Relaxed surfaces of ThCu2GeSi (I4mm)

Miller indices refer to the conventional cell with roughly a = 4.1 Å, c = 9.8 Å. A slab's termination, or an adsorbate's site, needn't be the most stable one. Unless it was free, the lattice is the bulk crystal's, which may come from another functional.

A (103) slab (6 Cu, 3 Ge, 3 Si and 3 Th atoms), relaxed in RPBE with the first 5 atoms held:
15
Lattice="4.1879 0 0 -2.0939 8.0536 0 0 0 22.1717" pbc="T T F"
Cu 0 6.347 10.431
Si 0 3.964 10.807
Th 2.094 1.54 11.132
Ge 2.094 7.207 11.503
Cu 2.094 4.714 11.741
Si -0.001 7.098 8.141
Cu 2.093 1.45 8.212
Ge -0.001 2.637 8.602
Th 2.093 4.928 8.626
Cu -0.001 0.037 8.882
Cu 0.001 3.005 13.18
Si 0.001 0.515 13.641
Th 0 6.264 13.624
Cu 2.095 1.553 14.038
Ge 2.094 4.042 14.191

A (103) slab (6 Cu, 3 Ge, 3 Si and 3 Th atoms), relaxed in RPBE with the first 8 atoms held:
15
Lattice="4.1879 0 0 -2.0939 8.0536 0 0 0 22.1717" pbc="T T F"
Si -0.001 7.098 6.891
Cu 2.093 1.45 6.962
Ge -0.001 2.637 7.352
Th 2.093 4.928 7.376
Cu -0.001 0.037 7.632
Cu 0 6.347 9.181
Si 0 3.964 9.557
Th 2.094 1.54 9.882
Ge 2.094 7.313 10.163
Cu 2.094 4.765 10.423
Cu 0.001 2.996 11.935
Th 0 6.276 12.321
Si 0.001 0.514 12.384
Cu 2.095 1.561 12.775
Ge 2.094 4.064 12.878

A (103) slab (6 Cu, 3 Ge, 3 Si and 3 Th atoms), relaxed in RPBE with the first 8 atoms held:
15
Lattice="4.1879 0 0 -2.0939 8.0536 0 0 0 22.1717" pbc="T T F"
Ge 2.094 4.042 6.731
Cu 2.095 1.553 6.884
Si 0.001 0.515 7.28
Th 0 6.264 7.298
Cu 0.001 3.005 7.742
Cu 2.094 4.714 9.181
Ge 2.094 7.207 9.418
Th 2.094 1.54 9.79
Si 0 3.84 10.074
Cu 0 6.27 10.34
Cu -0.001 0.061 12.052
Th 2.093 4.929 12.237
Ge -0.001 2.648 12.354
Cu 2.093 1.448 12.701
Si 0 7.084 12.652

A (103) slab with H added as an adsorbate (12 Cu, 6 Ge, 1 H, 6 Si and 6 Th atoms), relaxed in RPBE with the first 16 atoms held:
31
Lattice="2.0939 8.0536 0 -8.3758 0 0 0 0 22.1717" pbc="T T F"
Ge -6.282 4.042 6.731
Ge -2.094 4.042 6.731
Cu -6.281 1.553 6.884
Cu -2.093 1.553 6.884
Si -4.187 0.515 7.28
Si 0.001 0.515 7.28
Th -4.188 6.264 7.298
Th 0 6.264 7.298
Cu -4.187 3.005 7.742
Cu 0.001 3.005 7.742
Cu -6.282 4.714 9.181
Cu -2.094 4.714 9.181
Ge -6.282 7.207 9.418
Ge -2.094 7.207 9.418
Th -6.282 1.54 9.79
Th -2.094 1.54 9.79
Si -4.188 3.831 10.075
Si -0.001 3.796 10.071
Cu 0.001 6.206 10.318
Cu -4.189 6.269 10.355
Cu -8.354 0.059 12.095
Cu -4.212 0.061 12.062
Th -6.273 4.904 12.234
Th -2.103 4.899 12.233
Ge -4.198 2.644 12.378
Ge 0.009 2.643 12.386
Si -0.003 7.164 12.494
Cu -6.281 1.439 12.716
Cu -2.096 1.503 12.729
Si -4.187 7.056 12.686
H -0.008 5.89 13.493

A (103) slab with H added as an adsorbate (12 Cu, 6 Ge, 1 H, 6 Si and 6 Th atoms), relaxed in RPBE with the first 16 atoms held:
31
Lattice="2.0939 8.0536 0 -8.3758 0 0 0 0 22.1717" pbc="T T F"
Si -4.189 7.098 6.891
Si -0.001 7.098 6.891
Cu -6.283 1.45 6.962
Cu -2.095 1.45 6.962
Ge -4.189 2.637 7.352
Ge -0.001 2.637 7.352
Th -6.283 4.928 7.376
Th -2.095 4.928 7.376
Cu -4.189 0.037 7.632
Cu -0.001 0.037 7.632
Cu -4.188 6.347 9.181
Cu 0 6.347 9.181
Si -4.188 3.964 9.557
Si 0 3.964 9.557
Th -6.282 1.54 9.882
Th -2.094 1.54 9.882
Ge -6.282 7.313 10.123
Ge -2.092 7.33 10.166
Cu -6.282 4.766 10.447
Cu -2.093 4.781 10.432
Cu -4.188 2.994 11.912
Cu -0.002 3.093 11.913
Si -0.002 0.64 12.257
Th -4.195 6.287 12.319
Th 0.007 6.299 12.326
Si -4.183 0.518 12.411
Cu -6.278 1.575 12.784
Cu -2.094 1.602 12.787
Ge -6.267 4.066 12.904
Ge -2.107 4.1 12.896
H -6.283 7.254 13.14

A (103) slab with CH3 added as an adsorbate (1 C, 12 Cu, 6 Ge, 3 H, 6 Si and 6 Th atoms), relaxed in RPBE with the first 16 atoms held:
34
Lattice="2.0939 8.0536 0 -8.3758 0 0 0 0 22.1717" pbc="T T F"
Ge -6.282 4.042 6.731
Ge -2.094 4.042 6.731
Cu -6.281 1.553 6.884
Cu -2.093 1.553 6.884
Si -4.187 0.515 7.28
Si 0.001 0.515 7.28
Th -4.188 6.264 7.298
Th 0 6.264 7.298
Cu -4.187 3.005 7.742
Cu 0.001 3.005 7.742
Cu -6.282 4.714 9.181
Cu -2.094 4.714 9.181
Ge -6.282 7.207 9.418
Ge -2.094 7.207 9.418
Th -6.282 1.54 9.79
Th -2.094 1.54 9.79
Si -4.189 3.828 10.066
Si 0 3.797 10.07
Cu -0.001 6.209 10.381
Cu -4.188 6.276 10.354
Cu -8.362 0.047 12.017
Cu -4.204 0.039 12.002
Th -6.243 4.881 12.21
Th -2.133 4.87 12.208
Ge -4.203 2.618 12.358
Ge 0.015 2.646 12.378
Si -0.002 7.139 12.612
Cu -6.287 1.417 12.71
Cu -2.09 1.489 12.683
Si -4.188 7.054 12.69
C 0.002 6.23 14.383
H -0.883 5.614 14.641
H 0.884 5.607 14.637
H 0.007 7.054 15.112
